Relaxed surfaces of ZnGaIr4Te4 (P-3m1)

Miller indices refer to the conventional cell with roughly a = 4.1 Å, c = 13.5 Å. A slab's termination, or an adsorbate's site, needn't be the most stable one. Unless it was free, the lattice is the bulk crystal's, which may come from another functional.

A (0001) slab (1 Ga, 4 Ir, 4 Te and 1 Zn atoms), relaxed in r2SCAN with the first 4 atoms held:
10
Lattice="3.9647 0 0 -1.9824 3.4336 0 0 0 27.3172" pbc="T T F"
Ir 0 2.289 10.539
Te 1.982 1.145 11.887
Te 0 2.289 15.304
Ir 1.982 1.145 16.733
Te 0 2.289 7.148
Ir 1.982 1.145 8.509
Zn 0 0 9.519
Ga 0 0 17.719
Ir 0 2.289 18.729
Te 1.982 1.145 20.149
